Relaxed structures: P-6m2 WC(10-10) on Fdd2 PdF4(010)

6 cells of WC(10-10) on 2 of PdF4(010), with [0001] along [001]; the film is strained by +4.4% and −1.4% in the plane and −0.8% along its normal. The learned potential PET-MAD placed the film on the substrate, for up to three pairs of terminations. DFT then relaxed up to 6 Å on each side of the interface, with the rest of the substrate held and the rest of the film rigid, and the same atoms of each slab alone.

The strained slab of P-6m2 WC(10-10) alone (30 C and 30 W atoms), relaxed in r2SCAN+rVV10:
60
Lattice="-2.9225 4.7607 0 -7.7551 -4.7607 0 0 0 24" pbc="T T F"
C -5.402 -2.948 6.754
C -2.817 -1.362 6.754
C -6.864 -0.568 6.754
C -0.232 0.225 6.754
C -4.278 1.018 6.754
C -1.693 2.605 6.754
W -7.425 -2.552 7.329
W -4.841 -0.965 7.329
W -8.887 -0.172 7.329
W -2.256 0.622 7.329
W -6.302 1.415 7.329
W -3.717 3.002 7.329
C -6.695 -3.742 9.036
C -4.11 -2.155 9.036
C -8.156 -1.362 9.036
C -1.525 -0.569 9.036
C -5.571 0.225 9.036
C -2.986 1.812 9.036
W -6.133 -1.758 9.841
W -3.548 -0.171 9.841
W -7.594 0.622 9.841
W -0.963 1.415 9.841
W -5.009 2.209 9.841
W -2.424 3.796 9.841
C -5.401 -2.949 11.512
C -2.816 -1.362 11.512
C -6.862 -0.569 11.512
C -0.231 0.225 11.512
C -4.277 1.018 11.512
C -1.692 2.605 11.512
W -7.427 -2.551 12.333
W -4.842 -0.964 12.333
W -8.889 -0.171 12.333
W -2.257 0.623 12.333
W -6.304 1.416 12.333
W -3.719 3.003 12.333
C -6.696 -3.742 14.005
C -4.111 -2.155 14.005
C -8.158 -1.361 14.005
C -1.526 -0.568 14.005
C -5.573 0.226 14.005
C -2.988 1.812 14.005
W -6.135 -1.756 14.846
W -3.55 -0.17 14.846
W -7.596 0.624 14.846
W -0.965 1.417 14.846
W -5.011 2.211 14.846
W -2.426 3.798 14.846
C -5.408 -2.95 16.555
C -2.823 -1.363 16.555
C -6.87 -0.57 16.555
C -0.238 0.223 16.555
C -4.285 1.017 16.555
C -1.7 2.604 16.555
W -7.431 -2.554 17.24
W -4.846 -0.967 17.24
W -8.892 -0.174 17.24
W -2.261 0.62 17.24
W -6.307 1.413 17.24
W -3.722 3 17.24
